Relaxed point defects in Sr3Sc2Zn2As2O5 (I4/mmm)

Each is one defect in a periodic cell, named by the atoms that it adds and removes. Nearby atoms may have rearranged, and its site needn't be the most stable one. Unless it was free, the lattice is the bulk crystal's, which may come from another functional.

Sr in place of one As atom (As17O45Sc18Sr28Zn18, charge +2, atomic moments summing to 0.5 μB), loosely relaxed in r2SCAN:
126
Lattice="12.3471 0 0 0 12.3471 0 6.1735 6.1735 13.6339" pbc="T T T"
O 8.593 0.014 0.021
Sr 6.169 2.071 0.045
O 12.333 3.755 0.019
Sr 2.081 6.164 0.034
Sr 10.279 6.178 0.044
O 12.354 8.594 0.02
Sr 6.184 10.269 0.036
O 3.753 12.339 0.019
Sc 12.346 12.346 1.808
Sc 4.147 4.147 1.924
Sc 8.199 4.147 1.926
Sc 4.15 8.197 1.925
Sc 8.2 8.199 1.923
Sc 12.347 4.037 1.964
O 12.346 6.173 2.018
Sc 12.348 8.309 1.965
Sc 4.038 12.346 1.964
O 6.174 12.347 2.018
Sc 8.309 12.347 1.966
O 4.14 2.064 2.163
O 8.208 2.065 2.173
O 2.064 4.138 2.162
O 6.173 4.107 2.248
O 10.282 4.142 2.174
O 8.24 6.173 2.248
O 2.066 8.208 2.171
O 10.283 8.207 2.164
O 4.142 10.281 2.172
O 8.21 10.283 2.163
O 4.108 6.173 2.25
O 6.174 8.239 2.25
O 12.346 1.968 2.582
O 12.349 10.377 2.583
O 1.969 12.345 2.58
O 10.378 12.348 2.585
Sr 6.172 2.044 3.694
Sr 2.223 2.223 3.708
Sr 10.123 2.225 3.695
Sr 2.043 6.172 3.69
Sr 6.174 6.173 3.733
Sr 10.302 6.176 3.695
Sr 2.227 10.12 3.693
Sr 10.124 10.124 3.711
Sr 6.176 10.303 3.692
Sr 12.353 12.344 4.493
As 4.132 4.132 5.335
As 8.219 4.124 5.32
As 12.361 4.063 5.319
As 4.123 8.22 5.319
As 8.218 8.218 5.336
As 12.337 8.286 5.323
As 8.285 12.338 5.323
As 4.061 12.361 5.32
Zn 6.18 4.114 6.834
Zn 10.306 4.097 6.819
Zn 4.114 6.181 6.833
Zn 8.233 6.163 6.833
Zn 12.348 6.17 6.836
Zn 6.163 8.234 6.833
Zn 14.388 8.249 6.821
Zn 4.098 10.306 6.819
Zn 6.172 12.349 6.836
Zn 8.248 14.388 6.822
Zn 14.411 4.145 6.852
Zn 10.283 8.202 6.852
Zn 8.202 10.284 6.851
Zn 12.215 10.333 6.933
Zn 10.337 12.219 6.929
Zn 14.359 12.479 6.934
Zn 4.144 14.412 6.853
Zn 12.476 14.356 6.931
As 6.172 6.172 8.332
As 14.364 10.328 8.314
As 10.327 14.366 8.317
As 10.312 6.143 8.356
As 14.386 6.204 8.354
As 6.142 10.312 8.355
As 6.203 14.386 8.356
As 10.201 10.203 8.457
As 14.491 14.494 8.46
Sr 16.453 8.241 9.844
Sr 12.347 12.346 9.842
Sr 8.241 16.453 9.845
Sr 8.214 8.215 9.861
Sr 16.48 16.48 9.86
Sr 12.343 8.204 9.961
Sr 8.203 12.343 9.959
Sr 16.491 12.351 9.962
Sr 12.351 16.492 9.96
O 8.226 6.166 11.298
O 16.468 6.182 11.297
O 6.165 8.226 11.297
O 12.345 10.296 11.35
O 10.293 12.345 11.348
O 14.397 12.349 11.349
O 12.349 14.4 11.348
O 6.182 16.468 11.298
O 14.423 8.235 11.447
O 16.458 10.271 11.448
Sc 6.173 6.173 11.541
O 10.266 8.224 11.478
O 8.223 10.269 11.481
O 8.235 14.423 11.452
O 16.471 14.428 11.478
O 10.27 16.459 11.453
O 14.425 16.471 11.482
Sc 10.302 10.301 11.603
Sc 14.385 10.309 11.608
Sc 10.311 14.383 11.606
Sc 14.394 14.393 11.604
Sc 10.256 6.17 11.691
O 12.347 6.175 11.654
Sc 14.438 6.179 11.692
Sc 6.169 10.257 11.69
O 6.173 12.348 11.653
Sc 6.177 14.439 11.692
Sr 8.312 8.312 13.405
Sr 16.393 8.302 13.392
Sr 8.313 16.381 13.394
Sr 16.382 16.382 13.405
O 6.165 6.181 13.54
Sr 12.352 12.342 13.472
O 10.352 10.358 13.594
O 14.341 10.353 13.594
O 10.351 14.342 13.593
O 14.337 14.342 13.594

Sr in place of one Sc atom (As18O45Sc17Sr28Zn18, charge -1), relaxed in r2SCAN:
126
Lattice="12.3471 0 0 0 12.3471 0 6.1735 6.1735 13.6339" pbc="T T T"
Sr 2.114 6.092 0.001
Sr 10.115 6.173 0.015
Sr 6.106 10.352 0.027
Sr 6.132 6.189 0.094
Sc 4.154 4.114 1.941
Sc 8.186 4.132 1.933
Sc 12.337 4.119 1.936
Sc 12.378 8.141 1.937
O 8.138 2.076 2.047
O 2.096 4.145 2.031
O 10.276 8.126 2.004
Sc 4.108 8.19 1.97
Sc 8.19 8.185 1.973
Sc 8.181 12.337 1.959
Sc 4.173 12.352 1.959
Sr 12.337 12.377 1.998
O 10.244 4.169 2.083
O 4.18 10.248 2.092
O 4.234 2.082 2.177
O 6.154 8.167 2.219
O 8.21 10.222 2.191
O 6.178 4.158 2.331
O 4.142 6.153 2.261
O 8.206 6.167 2.318
O 2.094 8.174 2.308
O 12.346 10.08 2.301
O 12.365 6.127 2.351
O 6.185 12.301 2.41
O 2.266 12.362 2.42
O 10.072 12.34 2.484
O 12.342 2.285 2.617
Sr 2.118 2.084 3.723
Sr 6.186 2.063 3.736
Sr 10.229 2.093 3.727
Sr 2.072 6.137 3.732
Sr 10.288 6.148 3.708
Sr 6.171 10.249 3.732
Sr 10.287 10.245 3.69
Sr 2.071 10.269 3.691
Sr 6.165 6.16 3.781
As 4.103 4.106 5.321
As 8.239 4.102 5.326
As 4.116 8.232 5.319
As 8.243 8.229 5.308
As 12.338 8.211 5.335
As 4.131 12.35 5.346
As 12.353 4.138 5.365
As 12.353 12.339 5.38
As 8.218 12.36 5.355
Zn 6.168 4.116 6.827
Zn 10.293 4.125 6.849
Zn 4.108 6.164 6.829
Zn 8.241 6.168 6.82
Zn 6.172 8.243 6.829
Zn 10.296 8.228 6.834
Zn 14.398 8.228 6.823
Zn 4.117 10.297 6.831
Zn 8.237 10.294 6.819
Zn 12.345 10.279 6.832
Zn 6.173 12.359 6.847
Zn 10.284 12.352 6.833
Zn 14.417 12.352 6.84
Zn 4.125 14.406 6.849
Zn 12.348 14.416 6.837
Zn 14.408 4.12 6.86
Zn 12.347 6.168 6.855
Zn 8.227 14.412 6.866
As 6.175 6.165 8.331
As 6.181 10.299 8.342
As 14.417 10.27 8.35
As 10.267 6.177 8.37
As 14.423 6.182 8.366
As 10.27 10.278 8.354
As 6.162 14.445 8.384
As 10.284 14.427 8.369
As 14.428 14.422 8.372
Sr 12.342 12.35 9.829
Sr 8.261 8.244 9.864
Sr 12.352 8.223 9.882
Sr 16.43 8.243 9.857
Sr 8.234 12.352 9.877
Sr 16.468 12.352 9.895
Sr 8.222 16.506 9.94
Sr 12.344 16.461 9.899
Sr 16.49 16.474 9.962
O 6.17 8.297 11.118
O 12.352 10.302 11.233
O 12.355 6.153 11.28
O 6.183 12.343 11.302
O 10.277 12.342 11.309
O 14.416 12.36 11.268
O 8.243 14.44 11.324
O 8.25 6.241 11.435
O 16.441 6.207 11.36
O 10.33 8.249 11.436
O 12.329 14.402 11.356
O 14.438 16.433 11.409
O 8.255 10.277 11.521
O 16.433 10.284 11.471
O 10.263 16.456 11.523
Sc 6.162 6.26 11.646
O 14.382 8.245 11.562
Sc 6.163 10.302 11.583
Sc 10.337 10.31 11.616
Sc 14.353 10.329 11.626
Sc 10.295 14.366 11.605
Sc 14.357 14.37 11.611
O 16.469 14.409 11.578
O 6.203 16.488 11.591
Sc 10.309 6.189 11.666
Sc 14.384 6.17 11.651
Sc 6.193 14.376 11.673
O 6.118 6.862 13.464
Sr 8.139 8.354 13.458
Sr 16.479 8.373 13.466
Sr 8.293 16.16 13.51
O 10.59 6.223 13.617
Sr 12.267 8.257 13.631
O 6.156 10.135 13.568
O 10.531 10.382 13.596
O 14.253 10.571 13.598
O 6.517 14.219 13.611
O 10.17 14.267 13.603
O 14.33 14.305 13.607
Sr 16.143 16.31 13.585
O 14.308 18.28 13.612

Zn in place of one O atom (As18O44Sc18Sr27Zn19, charge +2), loosely relaxed in r2SCAN:
126
Lattice="12.3471 0 0 0 12.3471 0 6.1735 6.1735 13.6339" pbc="T T T"
O 12.352 0.448 0.08
O 12.344 3.726 0.068
Sc 4.154 4.201 1.875
Sc 8.192 4.194 1.882
Sc 4.097 8.224 1.932
Sc 8.26 8.227 1.937
Sc 12.335 8.223 1.946
Sc 4.154 12.264 1.884
Sc 8.19 12.266 1.887
O 4.274 2.06 1.957
O 8.061 2.057 1.987
Sc 12.345 4.139 2.003
Sc 12.346 12.33 1.998
O 6.177 8.233 2.076
O 12.337 10.335 2.119
O 2.072 3.982 2.204
O 10.272 3.974 2.204
O 6.17 4.195 2.243
O 12.339 6.126 2.169
O 2.027 8.231 2.223
O 2.074 12.473 2.208
O 10.268 12.477 2.2
O 4.072 6.196 2.295
O 8.277 6.192 2.273
O 10.307 8.235 2.296
O 4.07 10.263 2.269
O 8.27 10.268 2.265
O 6.168 12.278 2.265
Sr 6.166 2.064 3.643
Sr 2.603 2.059 3.694
Sr 9.746 2.056 3.702
Sr 2.061 6.17 3.71
Sr 6.173 6.212 3.701
Sr 10.279 6.165 3.72
Sr 6.17 10.249 3.702
Sr 2.058 10.29 3.698
Sr 10.28 10.298 3.714
Zn 12.349 2.056 4.022
As 4.158 4.138 5.334
As 8.188 4.142 5.335
As 12.347 4.165 5.335
As 4.119 8.236 5.286
As 8.216 8.234 5.293
As 12.348 8.233 5.302
As 4.152 12.326 5.331
As 8.188 12.323 5.334
As 12.346 12.295 5.333
Zn 10.253 4.119 6.833
Zn 14.439 4.116 6.83
Zn 4.132 6.213 6.822
Zn 8.207 6.214 6.83
Zn 6.166 8.232 6.822
Zn 10.263 8.235 6.801
Zn 14.425 8.234 6.804
Zn 4.131 10.253 6.824
Zn 8.208 10.253 6.831
Zn 10.254 12.349 6.831
Zn 14.437 12.351 6.83
Zn 4.154 14.405 6.842
Zn 8.189 14.405 6.838
Zn 6.171 4.136 6.862
Zn 12.346 6.261 6.912
Zn 12.347 10.203 6.91
Zn 6.169 12.326 6.857
Zn 12.348 14.408 6.879
As 10.266 6.189 8.345
As 14.423 6.182 8.34
As 10.27 10.279 8.344
As 14.419 10.283 8.342
As 10.276 14.408 8.328
As 14.415 14.408 8.329
As 6.169 6.181 8.358
As 6.17 10.28 8.357
As 6.177 14.406 8.378
Sr 12.349 12.354 9.843
Sr 12.348 16.459 9.847
Sr 8.23 8.231 9.92
Sr 12.346 8.237 9.932
Sr 16.459 8.229 9.915
Sr 8.195 12.322 9.893
Sr 16.492 12.319 9.89
Sr 8.193 16.489 9.908
Sr 16.493 16.496 9.904
O 12.343 6.144 11.307
O 6.174 8.233 11.262
O 12.345 10.337 11.329
O 10.267 12.37 11.287
O 14.425 12.367 11.314
O 16.48 14.409 11.339
O 10.264 16.441 11.307
O 14.418 16.447 11.314
O 8.207 14.403 11.412
O 8.231 6.181 11.466
O 16.462 6.189 11.48
O 14.372 8.232 11.533
O 8.231 10.287 11.456
O 16.463 10.274 11.461
O 6.167 12.311 11.536
O 12.352 14.407 11.504
Sc 10.303 6.147 11.618
Sc 14.393 6.146 11.62
O 10.315 8.234 11.559
Sc 10.302 10.318 11.619
Sc 14.394 10.314 11.616
Sc 6.165 14.401 11.647
Sc 10.284 14.402 11.577
Sc 14.423 14.406 11.581
O 6.168 16.499 11.586
Sc 6.175 6.236 11.745
Sc 6.175 10.235 11.722
Sr 8.31 12.419 13.489
Sr 12.357 12.356 13.484
Sr 16.424 12.428 13.496
Sr 16.45 16.343 13.521
Sr 8.33 16.38 13.498
Sr 12.366 16.419 13.507
Sr 8.277 8.242 13.579
Sr 12.388 8.166 13.615
Sr 16.433 8.253 13.585
O 14.322 10.536 13.576
O 10.34 10.609 13.574
O 10.141 14.394 13.578
O 14.599 14.411 13.582
O 18.401 14.373 13.62
O 10.384 18.243 13.578
O 14.238 18.307 13.58

Zn in place of one O atom (As18O44Sc18Sr27Zn19, charge +4), relaxed in r2SCAN:
126
Lattice="12.3471 0 0 0 12.3471 0 6.1735 6.1735 13.6339" pbc="T T T"
Sr 6.269 2.034 0.039
O 0.024 3.803 0.018
Sr 6.195 6.03 0.024
Sr 6.177 10.407 0.044
O 12.369 0.478 0.055
Sc 4.095 4.131 1.914
Sc 8.255 4.108 1.933
Sc 12.35 4.25 1.929
Sc 4.124 8.225 1.906
Sc 8.256 8.216 1.903
Sc 12.317 8.214 1.872
Sc 12.348 12.224 1.921
Sc 4.098 12.325 1.923
Sc 8.256 12.357 1.932
O 12.324 10.292 2.027
O 4.205 2.054 2.107
O 6.167 4.174 2.071
O 2.033 8.232 2.108
O 6.19 8.228 2.131
O 8.282 10.303 2.101
O 6.17 12.287 2.107
O 8.12 2.062 2.241
O 10.365 3.893 2.241
O 4.073 6.173 2.204
O 8.281 6.15 2.168
O 12.335 6.167 2.165
O 4.083 10.281 2.211
O 1.987 3.927 2.274
O 10.293 8.236 2.289
O 1.993 12.498 2.291
O 10.359 12.546 2.268
Sr 2.383 2.051 3.748
Sr 6.154 2.056 3.664
Sr 2.08 6.216 3.666
Sr 6.176 6.183 3.661
Sr 10.256 6.202 3.69
Sr 2.077 10.241 3.651
Sr 6.181 10.272 3.663
Sr 10.251 10.267 3.665
Sr 9.99 2.058 3.792
As 12.341 4.271 5.192
As 4.12 8.229 5.245
As 8.218 8.235 5.249
As 12.341 12.163 5.179
As 4.14 4.148 5.259
As 8.197 4.154 5.262
As 12.352 8.235 5.272
As 4.14 12.316 5.27
As 8.201 12.31 5.268
Zn 12.4 14.388 5.543
Zn 4.233 14.411 6.687
Zn 8.083 14.411 6.675
Zn 6.165 4.161 6.81
Zn 10.234 4.16 6.781
Zn 14.447 4.169 6.773
Zn 4.14 6.211 6.783
Zn 8.2 6.21 6.787
Zn 6.172 8.229 6.772
Zn 10.25 8.234 6.766
Zn 14.439 8.234 6.775
Zn 4.141 10.247 6.781
Zn 8.202 10.252 6.789
Zn 6.169 12.303 6.813
Zn 10.241 12.303 6.781
Zn 14.442 12.294 6.771
Zn 12.35 6.307 6.925
Zn 12.346 10.153 6.929
Zn 12.31 14.434 7.901
As 6.169 6.177 8.304
As 10.278 6.172 8.303
As 14.418 6.169 8.307
As 6.169 10.278 8.302
As 10.277 10.291 8.309
As 14.415 10.295 8.307
As 6.167 14.413 8.309
As 10.083 14.408 8.335
As 14.549 14.413 8.319
Sr 8.217 8.226 9.854
Sr 12.331 8.23 9.95
Sr 16.484 8.23 9.853
Sr 8.188 12.313 9.892
Sr 16.491 12.307 9.873
Sr 8.176 16.506 9.921
Sr 16.498 16.519 9.916
Sr 12.353 12.23 9.989
Sr 12.362 16.592 10.009
O 6.185 8.239 11.244
O 14.418 8.237 11.309
O 12.359 14.408 11.258
O 16.453 14.41 11.291
O 10.259 16.466 11.344
O 8.214 6.183 11.399
O 16.48 6.207 11.423
O 10.248 8.232 11.446
O 8.221 10.285 11.371
O 16.475 10.28 11.412
O 6.161 12.322 11.429
O 10.259 12.35 11.353
O 14.428 12.329 11.4
O 12.343 6.202 11.469
O 12.34 10.276 11.477
O 8.22 14.407 11.467
O 6.157 16.495 11.544
O 14.429 16.483 11.458
Sc 10.265 6.181 11.649
Sc 10.266 10.284 11.637
Sc 14.427 10.261 11.629
Sc 6.154 14.396 11.615
Sc 10.33 14.408 11.573
Sc 14.39 14.401 11.583
Sc 6.175 6.241 11.724
Sc 14.434 6.209 11.654
Sc 6.179 10.249 11.665
Sr 8.386 12.443 13.436
Sr 16.386 12.427 13.41
Sr 8.274 8.274 13.483
Sr 16.434 8.259 13.509
Sr 16.408 16.273 13.466
Sr 8.391 16.35 13.462
O 14.402 6.334 13.617
O 14.447 10.23 13.606
O 10.161 10.444 13.6
O 18.279 14.326 13.569
O 10.265 14.42 13.562
O 14.571 14.357 13.564
O 10.212 18.351 13.61

Zn in place of one O atom (As18O44Sc18Sr27Zn19, charge +3, atomic moments summing to 0.5 μB), loosely relaxed in r2SCAN:
126
Lattice="12.3471 0 0 0 12.3471 0 6.1735 6.1735 13.6339" pbc="T T T"
Sr 6.265 2.049 0.039
O 12.355 0.454 0.087
O 12.356 3.75 0.068
Sc 4.138 4.181 1.875
Sc 8.214 4.158 1.896
Sc 4.114 8.229 1.921
Sc 8.265 8.22 1.924
Sc 12.316 8.22 1.929
Sc 4.145 12.277 1.879
Sc 8.212 12.31 1.896
O 4.269 2.055 1.977
Sc 12.347 4.169 1.994
Sc 12.347 12.299 1.99
O 8.054 2.062 2.106
O 2.024 8.233 2.145
O 6.189 8.23 2.108
O 8.286 10.287 2.148
O 12.319 10.33 2.128
O 10.302 3.94 2.24
O 2.049 3.966 2.249
O 6.167 4.198 2.173
O 12.33 6.129 2.197
O 8.285 6.17 2.201
O 6.17 12.267 2.209
O 10.298 12.519 2.247
O 4.066 6.191 2.251
O 10.298 8.235 2.342
O 4.074 10.268 2.258
O 2.053 12.478 2.252
Sr 2.591 2.052 3.686
Sr 6.155 2.059 3.661
Sr 9.773 2.06 3.737
Sr 2.069 6.185 3.688
Sr 6.175 6.201 3.671
Sr 10.262 6.167 3.715
Sr 2.064 10.275 3.676
Sr 6.18 10.256 3.676
Sr 10.261 10.298 3.7
Zn 12.364 2.057 4.397
As 4.153 4.133 5.312
As 8.177 4.145 5.314
As 4.122 8.231 5.262
As 8.209 8.235 5.264
As 12.351 8.233 5.291
As 4.151 12.326 5.313
As 8.181 12.322 5.312
As 12.339 4.187 5.362
As 12.34 12.273 5.354
Zn 10.209 4.11 6.841
Zn 14.464 4.109 6.83
Zn 4.144 6.21 6.797
Zn 8.192 6.214 6.806
Zn 6.169 8.233 6.801
Zn 10.236 8.235 6.776
Zn 14.448 8.235 6.785
Zn 4.143 10.252 6.799
Zn 8.194 10.254 6.809
Zn 10.214 12.355 6.836
Zn 14.461 12.354 6.827
Zn 4.164 14.403 6.826
Zn 8.167 14.407 6.821
Zn 6.163 4.135 6.854
Zn 6.167 12.328 6.852
Zn 12.347 6.335 6.954
Zn 12.346 10.13 6.953
Zn 12.341 14.408 7.038
As 6.17 6.181 8.343
As 10.267 6.18 8.32
As 14.425 6.171 8.322
As 6.17 10.28 8.345
As 10.268 10.287 8.325
As 14.421 10.295 8.322
As 10.242 14.403 8.348
As 14.433 14.406 8.343
As 6.178 14.407 8.374
Sr 8.223 8.227 9.906
Sr 12.335 8.234 9.939
Sr 16.478 8.23 9.898
Sr 8.186 12.326 9.909
Sr 12.352 12.34 9.873
Sr 16.494 12.318 9.894
Sr 8.18 16.489 9.922
Sr 12.355 16.471 9.879
Sr 16.497 16.503 9.922
O 12.343 6.147 11.326
O 6.186 8.235 11.285
O 10.259 12.367 11.311
O 16.47 14.408 11.306
O 10.259 16.446 11.3
O 14.391 8.236 11.378
O 8.227 10.287 11.435
O 12.342 10.326 11.354
O 14.429 12.348 11.374
O 12.362 14.403 11.413
O 14.429 16.463 11.415
O 8.227 6.175 11.457
O 16.47 6.204 11.47
O 10.286 8.231 11.514
O 16.47 10.275 11.458
O 6.163 12.318 11.513
O 8.21 14.408 11.489
Sc 10.303 6.154 11.618
Sc 14.4 6.178 11.615
Sc 10.297 10.309 11.61
Sc 14.401 10.29 11.6
Sc 10.31 14.408 11.574
Sc 14.418 14.402 11.585
O 6.159 16.495 11.581
Sc 6.176 10.245 11.719
Sc 6.154 14.4 11.657
Sc 6.175 6.231 11.752
Sr 16.421 8.243 13.517
Sr 8.275 8.259 13.501
Sr 12.375 12.31 13.531
Sr 8.377 12.43 13.466
Sr 16.416 12.425 13.461
Sr 16.431 16.312 13.498
Sr 8.386 16.376 13.476
O 14.277 6.203 13.584
O 14.331 10.325 13.578
O 10.282 10.562 13.572
O 10.234 14.414 13.571
O 14.605 14.371 13.577
O 18.26 14.362 13.618
Sr 12.381 16.482 13.555
O 10.334 18.232 13.576

Zn in place of one As atom (As17O45Sc18Sr27Zn19, charge +1), loosely relaxed in r2SCAN:
126
Lattice="12.3471 0 0 0 12.3471 0 6.1735 6.1735 13.6339" pbc="T T T"
O 12.271 0.102 0.014
O 3.997 0.173 0.01
O 0.109 3.929 0.012
Sr 2.044 6.202 0.042
Sr 6.178 6.153 0.042
O 12.191 8.346 0.012
Sr 6.145 10.295 0.036
O 8.416 12.23 0.011
Sr 6.191 2.033 0.062
Sr 10.307 6.143 0.065
Sc 4.105 4.097 1.985
Sc 8.222 4.123 1.952
Sc 12.361 4.069 1.985
Sc 4.133 8.213 1.952
Sc 8.248 8.243 1.982
Sc 12.325 8.262 1.981
Sc 8.276 12.331 1.984
Sc 4.083 12.368 1.979
Sc 12.335 12.361 1.972
O 8.22 2.056 2.138
O 10.289 4.127 2.137
O 12.35 6.166 2.104
O 2.057 8.223 2.108
O 4.12 10.29 2.101
O 6.179 12.345 2.101
O 6.167 4.116 2.206
O 4.115 6.162 2.2
O 8.232 6.181 2.2
O 6.184 8.234 2.199
O 4.122 2.059 2.304
O 2.059 4.107 2.282
O 10.288 8.226 2.301
O 8.24 10.288 2.289
O 12.344 10.314 2.349
O 12.347 2.037 2.427
O 10.31 12.35 2.42
O 2.033 12.355 2.355
Sr 6.18 2.056 3.705
Sr 10.249 2.099 3.734
Sr 2.056 6.171 3.693
Sr 6.174 6.172 3.71
Sr 10.29 6.166 3.703
Sr 2.09 10.26 3.699
Sr 6.171 10.293 3.689
Sr 2.076 2.067 3.783
Sr 10.281 10.274 3.777
As 4.112 4.11 5.285
As 8.211 4.135 5.284
As 12.296 4.167 5.273
As 4.136 8.21 5.268
As 8.234 8.233 5.278
As 12.397 8.182 5.264
As 4.167 12.297 5.259
As 8.182 12.397 5.276
Zn 12.342 12.35 5.742
Zn 6.146 4.126 6.809
Zn 14.369 4.073 6.763
Zn 10.222 4.225 6.839
Zn 4.125 6.147 6.802
Zn 8.222 6.201 6.806
Zn 12.348 6.171 6.827
Zn 14.468 8.122 6.817
Zn 6.199 8.223 6.798
Zn 10.322 8.273 6.758
Zn 12.632 10.144 6.781
Zn 4.222 10.224 6.816
Zn 8.274 10.323 6.759
Zn 14.551 12.06 6.779
Zn 6.17 12.347 6.826
Zn 10.147 12.643 6.796
Zn 4.074 14.369 6.76
Zn 8.12 14.469 6.839
Zn 12.05 14.549 6.794
As 10.467 10.466 8.089
As 14.224 14.223 8.09
As 14.403 6.09 8.332
As 6.174 6.173 8.32
As 10.29 6.261 8.338
As 6.257 10.291 8.328
As 6.085 14.404 8.339
As 14.555 10.133 8.407
As 10.127 14.565 8.436
Sr 8.236 8.239 9.875
Sr 12.377 8.222 9.936
Sr 16.489 8.203 9.915
Sr 12.352 12.345 9.885
Sr 16.473 12.319 9.935
Sr 8.217 12.365 9.944
Sr 12.329 16.48 9.941
Sr 16.456 16.458 9.87
Sr 8.191 16.501 9.951
O 16.47 6.16 11.344
O 6.185 8.225 11.34
O 10.293 8.25 11.301
O 8.25 10.286 11.333
O 16.445 14.406 11.304
O 14.41 16.445 11.326
O 8.221 6.194 11.402
O 12.348 10.291 11.362
O 10.288 12.342 11.367
O 14.406 12.347 11.366
O 12.351 14.411 11.369
O 6.154 16.473 11.412
O 12.352 6.172 11.51
O 14.426 8.213 11.495
O 16.48 10.268 11.496
O 6.175 12.341 11.507
O 8.213 14.424 11.528
O 10.269 16.482 11.535
Sc 14.399 10.294 11.649
Sc 10.302 14.391 11.644
Sc 14.429 6.146 11.675
Sc 6.165 6.184 11.67
Sc 10.275 6.213 11.677
Sc 6.202 10.265 11.675
Sc 10.298 10.288 11.654
Sc 6.136 14.417 11.678
Sc 14.405 14.397 11.652
Sr 8.242 8.242 13.577
Sr 16.415 8.281 13.554
O 10.254 10.221 13.63
O 14.347 10.347 13.619
O 10.348 14.339 13.617
O 14.476 14.462 13.628
Sr 8.324 16.359 13.56
Sr 16.443 16.441 13.585

Zn in place of one As atom (As17O45Sc18Sr27Zn19, charge -1, atomic moments summing to 1 μB), loosely relaxed in r2SCAN:
126
Lattice="12.3471 0 0 0 12.3471 0 6.1735 6.1735 13.6339" pbc="T T T"
Sr 1.988 2.002 0.076
Sr 10.354 1.993 0.067
Sr 1.977 10.369 0.055
Sr 10.346 10.36 0.077
Sc 4.176 12.334 1.949
O 12.351 2.089 2.028
Sc 4.139 4.138 1.962
Sc 8.223 4.124 1.975
Sc 12.33 4.17 1.957
Sc 4.127 8.219 1.971
Sc 8.208 8.207 1.961
Sc 12.36 8.171 1.951
O 12.347 10.257 1.986
O 2.09 12.348 1.986
O 10.258 12.343 2.027
Sc 12.346 12.348 2.013
Sc 8.176 12.363 1.958
O 2.059 4.118 2.142
O 8.231 10.288 2.142
O 4.118 2.059 2.152
O 8.234 2.063 2.249
O 10.283 4.115 2.25
O 2.063 8.227 2.235
O 10.287 8.23 2.151
O 4.121 10.284 2.235
O 6.178 4.111 2.287
O 4.114 6.176 2.293
O 8.236 6.169 2.287
O 6.171 8.233 2.292
O 12.346 6.171 2.399
O 6.176 12.348 2.401
Sr 2.059 2.06 3.662
Sr 6.175 2.073 3.75
Sr 10.29 2.057 3.696
Sr 2.072 6.173 3.746
Sr 6.175 6.172 3.743
Sr 2.06 10.288 3.68
Sr 6.176 10.275 3.747
Sr 10.289 10.289 3.663
Sr 10.275 6.173 3.75
Zn 12.354 12.34 5.071
As 4.104 4.103 5.305
As 8.232 4.11 5.328
As 12.355 4.07 5.317
As 4.111 8.231 5.324
As 8.244 8.242 5.307
As 12.342 8.281 5.314
As 8.282 12.343 5.317
As 4.073 12.356 5.312
Zn 6.167 4.11 6.832
Zn 10.303 4.09 6.839
Zn 14.393 4.087 6.835
Zn 4.11 6.165 6.829
Zn 8.237 6.174 6.831
Zn 12.349 6.172 6.812
Zn 6.177 8.239 6.828
Zn 10.3 8.262 6.836
Zn 14.391 8.253 6.831
Zn 4.091 10.303 6.83
Zn 8.262 10.302 6.834
Zn 12.344 10.432 6.788
Zn 10.441 12.35 6.79
Zn 6.176 12.351 6.812
Zn 14.264 12.354 6.787
Zn 12.346 14.253 6.788
Zn 4.087 14.394 6.837
Zn 8.254 14.391 6.839
As 10.282 6.183 8.332
As 14.412 6.165 8.331
As 6.182 10.286 8.328
As 6.164 14.414 8.336
As 6.175 6.174 8.364
As 10.273 10.274 8.386
As 14.407 10.283 8.356
As 10.273 14.415 8.371
As 14.418 14.422 8.382
Sr 12.344 8.247 9.873
Sr 16.462 8.232 9.935
Sr 8.245 12.344 9.876
Sr 12.346 12.347 9.873
Sr 16.446 12.35 9.873
Sr 12.349 16.448 9.875
Sr 8.238 8.238 9.984
Sr 8.23 16.464 9.95
Sr 16.457 16.455 9.985
O 12.35 6.174 11.252
O 6.172 12.345 11.252
O 14.39 8.236 11.375
O 12.351 10.296 11.379
O 16.457 10.303 11.375
O 10.294 12.35 11.374
O 14.396 12.342 11.378
O 8.234 14.391 11.396
O 12.344 14.399 11.374
O 10.302 16.46 11.397
O 8.248 6.171 11.513
O 16.444 6.175 11.474
O 10.308 8.232 11.473
O 6.171 8.25 11.472
O 8.231 10.309 11.483
O 16.462 14.385 11.475
O 6.176 16.446 11.515
O 14.384 16.463 11.485
Sc 14.406 10.288 11.645
Sc 10.291 14.403 11.644
Sc 6.168 6.18 11.671
Sc 10.335 6.164 11.659
Sc 14.365 6.19 11.654
Sc 6.157 10.33 11.653
Sc 10.302 10.301 11.655
Sc 6.184 14.359 11.66
Sc 14.393 14.392 11.654
Sr 12.344 12.349 13.539
O 18.491 6.204 13.623
O 14.169 6.258 13.622
Sr 12.322 8.258 13.581
O 14.365 10.329 13.629
O 10.414 10.412 13.628
O 18.436 10.525 13.622
Sr 8.261 12.321 13.577
Sr 16.437 12.371 13.581
O 6.235 14.121 13.622
O 10.355 14.338 13.627
O 14.281 14.279 13.627
Sr 12.374 16.435 13.576
O 10.573 18.461 13.621
